Relaxed structures: La3Ti on amorphous HfO2

The learned potential PET-MAD made the oxide and the electrode by melting and quenching. DFT then relaxed the atoms toward forces of 0.1 eV/Å.

A periodic stack of oxide and electrode (Hf42La29O84Ti9), relaxed in r2SCAN:
164
Lattice="10.5 0 0 0 10.5 0 0 0 25.8359" pbc="T T T"
O 0.07 9.84 0.057
O 8.811 2.644 0.198
Hf 4.196 5.64 0.182
Hf 5.425 0.097 0.291
Hf 7.23 6.908 0.559
O 7.431 9.527 0.606
O 1.266 2.044 1.052
O 0.471 7.62 1.085
O 5.821 5.655 1.491
O 3.653 4.161 1.592
O 4.83 9.28 1.599
O 0.752 4.531 1.657
O 3.37 6.71 1.741
O 2.137 9.903 1.684
O 8.817 6.239 1.882
O 9.116 0.461 2.018
O 6.235 1.008 2.098
Hf 0.234 9.437 2.121
Hf 2.196 3.186 2.513
Hf 0.253 6.255 2.526
O 6.853 7.755 2.503
Hf 3.391 8.514 2.724
Hf 7.29 9.705 2.71
Hf 4.591 5.353 3.168
O 9.248 8.482 3.244
O 3.235 1.62 3.36
O 1.351 7.842 3.482
Hf 5.202 1.454 3.763
O 5.39 3.466 3.757
Hf 7.973 6.646 3.771
O 0.276 0.033 3.931
Hf 9.314 1.645 3.869
O 0.701 2.644 3.997
O 2.778 4.551 4
O 8.235 3.305 4.117
O 9.829 5.69 4.234
O 4.123 7.178 4.211
O 5.79 9.956 4.154
O 3.009 9.685 4.444
O 8.177 0.091 4.473
O 6.313 5.732 4.487
Hf 1.943 0.839 4.89
O 8.062 7.884 5.331
Hf 9.746 9.142 5.322
Hf 6.544 3.829 5.524
Hf 9.797 4.055 5.522
O 6.109 1.73 5.635
Hf 2.191 8.142 5.641
O 9.56 2.029 5.93
Hf 2.716 4.166 6.032
Hf 6.705 9.983 6.044
O 2.869 2.127 6.121
O 4.723 4.501 6.245
O 2.63 6.235 6.166
Hf 4.784 6.763 6.243
O 1.134 10.015 6.225
O 0.187 7.697 6.431
O 8.231 4.778 6.451
O 0.821 4.375 6.704
O 6.039 8.242 6.83
O 8.67 9.828 6.924
La 8.119 7.031 7.601
La 4.57 1.629 7.849
La 8.397 1.58 8.024
La 1.555 6.181 8.355
La 0.669 9.612 8.486
La 4.638 8.866 8.78
La 5.143 4.853 9.006
La 10.226 2.892 11.12
La 10.15 6.774 11.142
La 3.017 3.012 11.247
La 6.646 2.786 11.381
La 3.076 10.048 11.512
La 6.776 9.953 11.533
La 10 10.09 11.473
La 3.141 6.719 11.584
La 6.948 6.659 11.575
Ti 5.115 5.047 13.26
La 0.163 5.072 13.561
Ti 1.298 8.103 13.69
Ti 9.022 8.162 13.858
Ti 5.193 7.577 14.207
La 3.183 2.75 14.439
La 0.001 0.547 14.475
La 7.661 3.412 14.456
La 3.597 10.184 14.658
Ti 2.975 6.054 14.832
Ti 7.49 6.207 14.761
La 6.738 10.47 14.775
Ti 5.118 5.066 15.849
La 0.307 8.704 16.591
La 0.24 5.407 16.848
Ti 5.024 2.125 17.096
Ti 3.112 4.096 17.413
La 7.692 8.494 17.409
La 8.514 1.881 17.613
La 4.121 7.708 17.602
La 2.115 0.814 17.734
La 6.521 4.84 18.48
O 6.264 2.323 18.796
O 10.322 4.863 19.114
O 8.162 10.377 19.122
O 10.238 1.772 19.318
O 5.753 8.886 19.309
O 7.67 6.944 19.384
Hf 6.129 0.34 19.529
Hf 4.127 2.558 19.736
Hf 0.983 3.352 19.695
O 2.891 4.331 19.691
O 4.977 6.428 19.7
Hf 10.035 10.302 19.838
O 2.308 1.735 20.125
O 1.623 9.525 20.122
Hf 9.318 6.197 20.312
O 8.166 4.377 20.461
O 5.336 3.964 20.768
Hf 6.312 7.616 20.789
O 4.522 0.689 20.893
O 9.686 8.463 20.943
Hf 3.926 5.469 21.138
O 7.086 1.289 21.15
Hf 1.205 8.008 21.389
Hf 2.608 0.285 21.564
Hf 7.018 3.271 21.579
O 0.368 0.483 21.763
O 0.817 3.354 21.805
O 2.22 6.297 21.813
O 6.941 9.256 21.948
O 7.92 6.83 22.031
O 10.251 5.906 22.128
O 4.955 6.973 22.267
O 2.987 8.895 22.264
O 3.361 4.152 22.661
Hf 10.16 2.002 22.836
Hf 8.77 8.588 22.828
Hf 6.709 0.525 23.042
O 8.169 2.22 23.141
Hf 1.378 4.889 23.128
O 5.589 2.3 23.182
O 7.211 4.517 23.165
O 0.32 8.368 23.284
O 2.607 1.161 23.436
Hf 8.802 5.692 23.674
Hf 4.184 8.127 23.812
O 8.526 10.314 23.818
O 9.984 3.887 23.855
Hf 3.796 2.752 24.052
O 5.33 9.814 24.171
O 2.88 6.62 24.608
O 8.44 7.501 24.572
O 0.202 1.499 24.677
O 0.336 5.904 24.728
Hf 7.06 3.355 24.832
O 2.039 3.707 24.794
Hf 1.093 7.774 25.046
O 2.647 9.154 24.956
O 6.856 1.274 25.185
O 5.115 3.954 25.16
O 5.456 7.119 25.223
O 7.852 5.133 25.491
Hf 1.921 0.485 25.557
Hf 8.818 0.584 25.777
O 3.833 1.307 25.75
Hf 0.203 3.481 25.781

A periodic stack of oxide and electrode (Hf42La29O84Ti9), relaxed in r2SCAN:
164
Lattice="10.5 0 0 0 10.5 0 0 0 25.7201" pbc="T T T"
O 0.311 0.397 0.091
Hf 5.199 3.095 0.243
O 9.074 7.964 0.187
O 6.282 8.719 0.187
O 4.645 1.036 0.37
Hf 6.583 0.187 0.468
O 7.067 2.195 0.63
Hf 2.126 7.18 0.845
O 3.441 8.82 0.94
O 0.769 5.602 1.073
Hf 0.256 1.721 1.724
O 3.646 3.032 1.725
O 6.695 6.738 1.743
O 2.165 0.645 1.79
O 3.75 6.398 1.827
Hf 5.103 8.039 1.847
O 8.047 10.217 1.753
O 5.83 4.17 1.868
O 1.014 8.458 1.931
O 9.476 3.364 1.964
Hf 9.457 8.636 2.13
O 5.506 10.065 2.278
Hf 4.113 1.152 2.453
Hf 7.446 3.083 2.582
O 9.18 6.568 2.601
O 10.3 0.074 2.911
Hf 3.968 4.645 2.908
Hf 10.285 4.973 2.956
O 5.876 1.836 3.29
O 1.951 5.102 3.55
Hf 1.596 9.738 3.604
Hf 7.213 6.484 3.732
O 8.027 8.522 3.696
Hf 7.111 -0.001 3.774
O 8.298 1.698 3.819
O 0.732 2.52 3.76
O 8.136 4.576 3.81
O 5.515 7.924 3.827
O 3.29 0.421 4.107
O 5.416 5.369 4.129
O 0.17 8.158 4.206
O 2.799 8.187 4.37
O 3.718 3.357 4.603
Hf 9.829 1.308 5.141
O 0.037 5.201 5.053
Hf 1.633 3.599 5.305
Hf 1.528 6.832 5.281
O 5.745 10.37 5.27
O 8.441 10.26 5.417
O 0.804 10.451 5.357
O 8.122 6.633 5.583
Hf 9.159 8.349 5.612
Hf 4.478 8.612 5.572
Hf 4.266 1.468 5.812
Hf 4.707 4.799 5.985
O 10.322 2.992 6.248
O 2.6 5.253 6.219
Hf 8.772 4.585 6.261
O 6.752 4.595 6.369
O 4.798 6.845 6.487
O 2.538 2.214 6.62
O 3.622 10.12 6.641
O 0.243 7.57 6.675
La 7.178 0.007 7.543
La 1.587 9.666 7.478
O 5.313 1.483 7.598
Ti 6.383 3.198 7.681
La 6.762 6.884 7.981
La 9.742 2.162 8.531
La 3.204 6.412 8.523
La 10.076 7.059 8.945
La 3.462 2.178 9.009
Ti 8.077 4.555 9.399
Ti 5.317 4.658 9.776
La 0.071 3.842 11.343
La 2.803 9.736 11.285
La 9.968 10.248 11.311
La 6.808 2.6 11.505
La 6.497 9.759 11.557
La 6.819 6.402 11.842
La 10.271 7.113 11.996
La 3.618 2.896 12.269
La 3.407 6.417 12.598
Ti 1.087 1.266 13.425
Ti 1.161 9.267 13.96
La 8.718 2.065 14.163
La 4.261 9.636 14.152
Ti 5.565 4.365 14.28
La 0.906 4.262 14.408
La 8.403 8.975 14.474
La 8.448 5.505 14.953
Ti 5.545 6.829 15.106
La 2.715 1.904 15.682
La 1.244 7.364 15.717
Ti 3.44 5.241 15.8
La 6.09 1.205 15.904
La 0.142 0.105 17.208
Ti 8.626 3.112 17.286
La 3.555 8.364 17.639
La 5.62 4.326 17.658
La 7.62 7.881 17.768
La 1.056 4.5 18.337
O 9.255 1.762 18.565
O 6.755 9.955 18.929
O 1.492 2.074 18.974
Hf 3.412 1.566 19.057
O 5.325 2.301 19.222
Hf 7.322 1.516 19.405
O 3.732 10.201 19.479
Hf 8.475 4.715 19.685
O 7.437 6.563 19.774
O 4.526 7.717 19.798
O 0.373 10.126 19.75
O 5.026 4.83 19.963
O 10.153 6.367 19.98
Hf 10.488 1.592 20.345
Hf 5.407 9.521 20.289
O 10.169 3.704 20.441
O 2.049 4.793 20.447
Hf 0.24 8.359 20.631
O 7.342 3.276 20.679
Hf 3.645 6.073 20.66
O 8.671 0.94 21.008
Hf 5.319 3.222 21.147
O 6.086 0.787 21.208
O 3.553 2.09 21.199
O 1.764 7.111 21.363
Hf 0.43 5.33 21.569
Hf 7.476 6.947 21.725
O 9.079 8.215 21.766
O 6.143 8.554 21.941
O 8.768 5.295 22.066
O 0.857 1.748 22.174
O 3.867 4.395 22.208
O 6.246 5.463 22.532
O 4.011 7.016 22.604
O 0.783 9.093 22.562
Hf 7.505 1.043 22.696
Hf 2.619 2.755 22.87
O 6.251 2.697 23.051
O 1.151 4.146 23.211
Hf 2.197 7.775 23.305
Hf 7.65 4.184 23.426
O 8.82 2.521 23.453
O 0.247 6.594 23.511
O 9.114 10.453 23.728
O 7.692 7.631 23.796
Hf 4.503 5.384 23.882
Hf 9.673 8.48 23.853
Hf 5.466 8.649 23.87
O 3.56 9.276 23.977
Hf 0.011 1.479 24.066
O 6.424 10.483 24.101
O 2.2 1.276 24.239
O 3.788 3.559 24.574
O 2.593 6.21 24.751
Hf 0.316 4.93 24.945
O 8.792 5.165 24.946
O 5.351 6.908 24.908
O 6.264 4.64 24.969
O 1.274 8.53 25.047
O 0.278 2.956 25.494
Hf 7.386 6.663 25.575
Hf 2.341 10.263 25.568

A periodic stack of oxide and electrode (Hf42La29O84Ti9), relaxed in r2SCAN:
164
Lattice="10.5 0 0 0 10.5 0 0 0 25.2007" pbc="T T T"
O 1.428 1.016 0.226
Hf 1.399 4.69 0.348
O 8.044 3.2 0.45
Hf 6.479 9.675 0.647
O 10.232 6.046 0.88
O 5.03 2.866 1.042
O 7.67 5.777 0.996
O 0.118 3.311 1.088
O 2.299 6.463 1.101
O 4.922 6.449 1.256
O 4.695 0.25 1.442
O 8.007 8.227 1.454
O 10.278 9.67 1.532
Hf 6.908 2.008 1.574
Hf 0.142 1.301 1.785
O 2.746 4.064 1.784
Hf 1.248 8.207 1.779
Hf 9.025 4.471 1.891
O 2.471 9.752 1.881
O 7.691 0.175 2.029
O 5.744 8.67 2.313
Hf 6.652 6.795 2.436
O 1.796 1.674 2.73
Hf 3.533 5.792 2.742
Hf 3.837 2.535 2.878
O 8.783 2.512 2.856
Hf 8.91 9.363 3.132
Hf 4.119 9.47 3.11
O 2.874 7.801 3.237
O 6.002 2.09 3.386
O 4.666 4.259 3.371
O 7.508 4.99 3.393
O 10.151 5.039 3.484
O 0.2 8.076 3.534
O 10.221 0.478 3.763
O 5.228 6.55 3.931
O 7.968 7.687 4.032
O 3.838 0.763 4.087
O 2.223 5.641 4.316
Hf 1.661 0.942 4.66
O 2.56 2.965 4.678
O 7.881 0.12 4.799
Hf 6.012 4.121 4.831
Hf 8.912 2.023 4.919
Hf 8.826 5.927 4.878
Hf 1.705 7.524 5.049
O 5.192 9.325 4.985
Hf 5.829 0.9 5.102
Hf 0.916 4.265 5.126
O 2.054 9.552 5.21
O 0.331 2.187 5.57
O 9.285 4.05 5.645
O 7.074 2.537 5.734
O 6.976 5.747 5.818
O 0.167 6.363 5.797
Hf 5.532 7.398 5.777
O 3.53 7.385 6.126
O 4.721 4.609 6.327
Hf 3.639 2.903 6.476
O 4.839 1.287 6.867
O 1.731 4.238 6.947
La 8.546 9.428 6.891
La 3.531 9.754 7.207
La 0.52 2.082 8.12
La 6.999 5.358 8.234
La 3.452 5.883 8.232
La 0.054 5.911 8.27
La 6.792 1.652 8.393
La 6.673 8.233 9.111
La 1.173 8.831 9.981
La 3.477 2.197 10.122
La 5.617 4.957 11.022
Ti 0.991 4.035 11.089
La 9.143 9.899 11.189
La 8.656 3.094 11.325
Ti 9.434 6.126 11.337
Ti 1.96 6.18 11.325
Ti 1.329 1.323 11.734
La 5.708 0.574 11.846
La 3.558 8.713 12.252
Ti 2.969 3.786 12.814
La 7.329 7.22 12.944
Ti 5.842 3.397 13.379
La 0.343 6.21 13.966
La 0.122 9.745 14.149
Ti 7.885 1.714 14.237
La 4.199 6.034 14.17
La 0.168 2.616 14.27
Ti 8.195 4.373 14.316
La 3.369 1.298 14.402
La 6.218 9.718 15.321
La 6.871 6.133 16.427
La 6.084 2.957 16.723
La 2.618 4.239 16.822
La 2.648 8.028 16.915
La 9.674 7.416 16.994
Ti 9.355 4.226 17.173
La 9.16 0.515 17.491
La 2.371 0.899 17.556
O 4.419 4.193 18.45
O 4.193 7.956 18.594
O 0.963 7.43 18.728
O 6.51 6.268 18.81
O 1.692 3.41 18.921
O 0.688 0.63 19.189
O 9.684 4.293 19.222
O 9.105 8.853 19.163
O 6.487 2.818 19.327
Hf 4.489 6.121 19.333
Hf 1.079 5.524 19.476
Hf 7.635 4.624 19.591
O 6.31 9.949 19.578
O 8.883 1.652 19.704
Hf 0.611 9.167 19.738
Hf 7.361 7.999 19.786
O 3.585 1.138 19.901
Hf 4.181 9.473 19.886
Hf 0.283 2.48 20.025
Hf 4.55 3.103 20.187
Hf 7.071 1.129 20.435
O 2.925 5.539 20.512
O 5.589 4.845 20.811
O 5.394 7.691 20.808
O 8.075 6.253 20.886
O 2.349 9.026 20.86
O 0.767 4.207 21.277
O 0.496 6.764 21.401
O 5.486 1.821 21.455
O 1.287 1.681 21.699
O 8.071 3.888 21.739
O 7.565 8.859 21.686
O 10.389 9.526 21.685
O 4.568 9.912 21.939
Hf 3.346 1.057 22.022
O 3.539 3.295 22.037
Hf 9.778 5.259 22.244
O 7.906 0.941 22.264
Hf 2.384 5.039 22.438
Hf 6.644 5.267 22.491
Hf 5.802 8.537 22.667
Hf 1.395 8.39 22.761
O 2.929 7.048 22.864
Hf 8.909 9.739 22.992
O 2.096 10.353 23.238
O 9.817 3.258 23.394
O 5.548 6.681 23.45
O 8.322 5.943 23.544
Hf 0.709 1.796 23.642
O 6.163 3.677 23.63
Hf 7.987 2.424 23.701
O 0.775 5.509 23.671
O 10.099 8.268 23.937
O 3.993 1.319 23.991
O 9.484 0.829 24.212
O 2.034 3.251 24.158
O 7.416 8.784 24.201
O 3.51 5.075 24.318
Hf 4.354 3.211 24.431
O 4.785 8.953 24.607
Hf 3.818 7.041 24.793
O 6.794 1.016 24.942
O 2.181 8.466 24.893
Hf 8.81 7.12 25.1
Hf 3.09 10.337 25.169

A periodic stack of oxide and electrode (Hf42La29O84Ti9), relaxed in r2SCAN:
164
Lattice="10.5 0 0 0 10.5 0 0 0 25.5824" pbc="T T T"
Hf 5.001 4.418 0.091
O 8.411 8.543 0.074
O 4.14 0.339 0.293
Hf 3.215 7.301 0.546
O 0.805 1.568 0.572
Hf 6.924 7.2 0.632
Hf 2.812 1.806 0.764
O 8.843 6.144 0.934
O 1.438 6.382 0.953
O 6.605 0.005 1.116
O 5.058 7.962 1.294
O 8.546 2.97 1.43
O 0.17 9.541 1.422
O 3.934 5.545 1.567
O 4.759 2.893 1.767
O 6.491 5.487 1.793
O 2.719 8.848 1.753
Hf 6.707 2.01 1.876
Hf 8.672 9.681 1.874
Hf 4.615 9.83 2.065
O 2.203 2.99 2.447
Hf 8.581 4.815 2.416
O 0.054 4.298 2.534
Hf 2.098 5.008 2.498
O 7.489 8.134 2.475
O 2.959 0.666 2.649
O 8.167 0.819 2.914
Hf 1.346 9.837 3.065
O 7.021 3.638 3.322
O 5.464 1.015 3.412
Hf 5.161 5.278 3.408
Hf 3.817 2.477 3.744
O 9.597 9.156 3.719
O 0.43 0.939 3.864
Hf 0.575 2.979 4.045
O 3.375 6.356 3.966
O 4.474 9.172 4.019
O 8.927 5.831 4.112
Hf 8.029 7.652 4.355
O 6.262 6.576 4.643
O 9.147 2.6 4.75
O 1.738 8.868 4.735
Hf 8.96 0.475 4.807
O 5.162 3.691 4.959
O 7.444 9.43 5.143
O 2.439 2.703 5.2
Hf 7.274 3.245 5.31
Hf 5.658 10.379 5.278
Hf 2.398 4.943 5.437
Hf 3.492 7.918 5.385
O 7.194 1.306 5.739
O 0.477 4.07 5.785
O 1.171 6.53 5.894
O 9.09 7.547 6.215
O 4.465 0.984 6.399
Hf 9.794 5.618 6.39
O 10.019 10.351 6.449
O 7.939 4.669 6.511
O 3.942 6.159 6.538
Hf 0.47 8.534 6.502
O 5.044 8.763 6.48
O 2.445 8.482 7.149
La 6.217 6.727 7.176
La 4.434 3.197 7.376
La 1.037 2.585 7.696
La 3.703 10.189 8.271
La 2.329 6.347 8.451
La 8.953 0.131 8.717
La 8.441 3.812 8.972
La 9.329 7.023 9.489
Ti 3.5 2.798 10.061
Ti 1.373 1.27 10.568
La 6.32 1.694 10.694
La 5.594 8.811 10.893
La 6.175 5.301 11.053
La 1.067 9.135 11.229
La 0.732 4.216 11.381
Ti 9.546 1.252 11.884
La 8.461 8.912 11.906
Ti 3.636 0.62 11.972
La 3.253 6.698 12.063
Ti 3.463 3.25 12.679
Ti 1.323 1.547 13.348
La 8.864 3.383 13.678
La 6.233 0.891 13.903
La 10.357 6.651 14.208
La 6.341 7.461 14.222
La 5.732 4.061 14.371
Ti 1.621 3.924 14.537
La 3.303 9.198 14.607
Ti 3.548 1.911 15.032
Ti 3.364 6.217 15.02
La 9.306 10.491 15.242
La 9.255 3.395 17.097
La 1.812 1.752 17.236
La 1.714 5.247 17.267
La 1.802 8.665 17.39
La 5.522 0.54 17.629
La 5.414 4.254 17.664
La 5.414 7.537 17.709
O 8.062 1.226 18.137
O 10.343 8.817 18.779
O 3.395 3.959 18.912
Hf 9.75 0.2 18.972
O 7.583 4.203 19.166
O 5.592 2.374 19.424
O 3.26 7.845 19.357
O 3.594 0.549 19.494
O 5.752 9.168 19.65
Hf 7.563 2.318 19.827
O 1.377 5.573 19.836
O 5.473 5.78 19.785
Hf 10.236 7.029 19.797
Hf 0.293 3.728 19.981
Hf 3.438 5.818 20.107
O 8.176 7.454 20.111
O 8.149 0.001 20.336
O 1.741 2.353 20.403
Hf 3.771 2.515 20.351
Hf 3.883 9.363 20.486
Hf 7.327 5.64 20.69
O 0.085 0.436 20.868
O 9.534 5.307 20.884
O 9.315 2.776 21.118
Hf 7.046 8.887 21.165
O 0.592 7.843 21.325
O 3.46 4.272 21.509
O 6.981 1.761 21.731
O 3.548 6.996 21.911
O 6.491 7.045 21.995
Hf 8.946 0.917 22.057
O 2.518 9.698 22.098
Hf 1.553 1.166 22.177
O 3.648 1.503 22.245
O 5.146 9.288 22.189
O 7.436 4.399 22.304
Hf 9.509 4.395 22.828
Hf 1.824 7.747 22.787
O 8.001 9.744 22.826
O 1.13 3.085 22.928
O 10.432 0.565 23.382
Hf 6.524 2.811 23.413
Hf 2.723 4.316 23.408
O 1.327 5.83 23.393
Hf 5.088 7.16 23.433
O 9.141 6.2 23.537
O 4.872 3.845 23.626
O 8.662 2.531 23.707
Hf 4.091 10.414 23.72
O 5.907 0.861 23.953
O 3.475 8.42 24.29
O 2.232 0.59 24.355
O 3.704 5.921 24.54
O 0.708 8.269 24.472
O 6.076 8.51 24.587
Hf 7.286 10.05 24.697
O 6.167 5.954 24.8
O 10.242 4.333 24.911
Hf 10.287 6.408 25.111
Hf 0.493 10.198 25.089
O 3.055 3.466 25.295
Hf 9.676 2.537 25.513
O 6.508 2.99 25.512
O 9.001 0.492 25.565

A periodic stack of oxide and electrode (Hf42La29O84Ti9), relaxed in r2SCAN:
164
Lattice="10.5 0 0 0 10.5 0 0 0 25.5382" pbc="T T T"
Hf 5.601 3.883 0.058
Hf 1.979 4.711 0.11
Hf 4.6 10.335 0.193
Hf 1.041 1.278 0.34
O 7.918 5.139 0.696
Hf 10.332 8.598 0.659
O 9.559 2.111 0.755
Hf 7.677 1.167 0.869
O 5.593 1.96 1.049
O 0.01 4.604 1.053
O 8.874 9.942 1.39
O 1.082 10.023 1.37
O 1.355 7.581 1.607
O 6.783 7.282 1.732
O 6.391 10.2 1.798
O 3.878 9.435 1.855
O 5.565 4.547 2.002
O 2.267 5.261 1.953
O 1.333 2.242 2.108
O 9.459 7.356 2.059
Hf 9.92 3.109 2.546
O 7.695 2.565 2.642
Hf 7.273 5.486 2.654
Hf 7.955 8.695 2.73
Hf 0.64 6.041 2.856
Hf 2.181 8.986 2.863
O 3.905 1.325 2.976
Hf 5.406 2.78 3.028
O 9.122 4.854 3.283
Hf 5.126 10.199 3.434
Hf 2.307 2.222 3.922
O 0.982 3.876 3.938
O 1.57 0.096 3.996
O 9.623 1.736 4.017
O 7.607 6.869 4.166
O 1.427 7.533 4.165
O 6.724 9.28 4.248
O 9.362 9.254 4.233
O 3.979 3.426 4.337
O 3.849 8.886 4.324
O 6.068 1.351 4.354
O 6.688 4.22 4.462
Hf 7.8 2.276 4.913
Hf 10.46 0.317 5.174
O 10.493 5.813 5.157
Hf 8.448 5.563 5.46
O 1.228 1.952 5.779
Hf 8.041 9.014 5.867
O 8.307 0.581 5.984
O 9.082 3.587 5.966
Hf 0.732 4.09 6.073
Hf 4.949 4.163 6.123
Hf 0.626 7.528 6.133
Hf 4.303 8.137 6.122
O 4.73 6.194 6.296
O 2.733 4.111 6.486
O 8.898 7.271 6.568
O 6.564 2.78 6.672
O 6.177 8.731 6.697
O 10.383 9.417 6.677
O 2.454 7.928 6.897
La 6.016 0.635 7.598
Ti 7.983 3.718 7.799
La 2.569 2.011 7.92
La 6.6 6.739 8.233
La 2.877 5.667 8.367
La 9.953 5.897 9.086
La 2.799 9.073 9.131
La 9.851 9.586 9.117
Ti 5.548 3.668 9.159
La 0.212 2.508 10.437
Ti 7.594 4.789 10.411
La 7.632 1.704 10.74
La 3.685 2.068 11.061
Ti 1.183 7.345 11.135
La 4.719 6.401 11.336
Ti 8.413 7.282 11.273
Ti 2.111 4.979 11.672
La 1.842 9.971 12.233
La 5.531 9.671 12.336
La 9.083 9.656 12.633
La 9.569 4.68 12.856
La 6.044 3.684 12.979
La 2.293 3.296 14.13
La 3.584 6.843 14.309
La 0.501 7.029 14.272
La 7.182 7.166 14.329
Ti 7.26 0.4 14.71
Ti 5.156 1.446 14.86
La 9.374 2.091 15.07
La 2.507 10.172 15.334
La 6.286 4.401 16.086
La 5.343 9.383 16.927
La 9.304 9.271 17.015
La 9.456 5.14 17.059
La 3.675 2.347 17.34
Ti 7.022 1.366 17.492
O 7.092 5.342 18.184
La 2.943 5.975 18.297
O 0.325 6.277 18.83
O 0.455 9.708 18.916
Hf 2.444 10.089 18.88
La 10.332 1.802 18.955
Hf 6.965 7.175 19.131
O 4.931 7.078 19.222
O 2.324 1.559 19.41
O 9.063 3.927 19.447
O 7.092 1.579 19.48
O 4.644 3.799 19.478
Hf 6.911 3.778 19.545
O 2.387 7.992 19.642
O 8.827 8.207 19.551
Hf 0.37 7.979 20.021
O 6.358 9.19 19.956
Hf 0.177 4.762 20.203
Hf 5.383 0.634 20.363
O 3.79 9.923 20.355
Hf 8.219 10.053 20.416
Hf 3.013 3.211 20.576
O 2.32 5.255 20.588
O 7.112 5.855 20.69
Hf 4.178 7.988 20.874
O 9.681 0.813 21.147
O 0.775 3.061 21.175
O 4.385 1.941 21.521
O 7.076 3.46 21.593
O 0.14 6.314 21.585
O 6.907 0.47 21.88
O 0.447 8.821 21.87
O 4.63 6.197 22.141
O 8.426 8.787 22.178
O 2.741 7.73 22.42
O 5.056 8.949 22.444
Hf 6.466 5.318 22.497
Hf 0.188 1.707 22.621
O 2.871 3.825 22.609
Hf 2.078 5.706 22.646
O 2.17 0.931 22.653
Hf 9.689 7.454 23.106
Hf 7.031 2.128 23.203
O 9.099 2.702 23.307
O 6.643 7.268 23.32
Hf 6.855 9.389 23.339
Hf 1.793 9.473 23.325
O 5.543 3.572 23.508
Hf 3.621 2.177 23.6
O 8.337 5.537 23.684
Hf 4.447 7.441 23.915
O 5.236 0.968 23.985
O 0.485 5.332 24
O 0.302 0.216 24.218
O 0.655 8.079 24.347
O 7.643 0.421 24.504
O 2.927 6.096 24.471
O 0.977 2.927 24.623
O 3.336 9.074 24.602
O 8.705 8.108 24.821
Hf 9.398 4.088 24.852
O 5.501 5.83 24.925
O 7.414 2.953 25.111
O 5.802 8.719 25.066
O 2.962 1.029 25.289
O 3.626 3.534 25.32
Hf 7.226 6.834 25.33
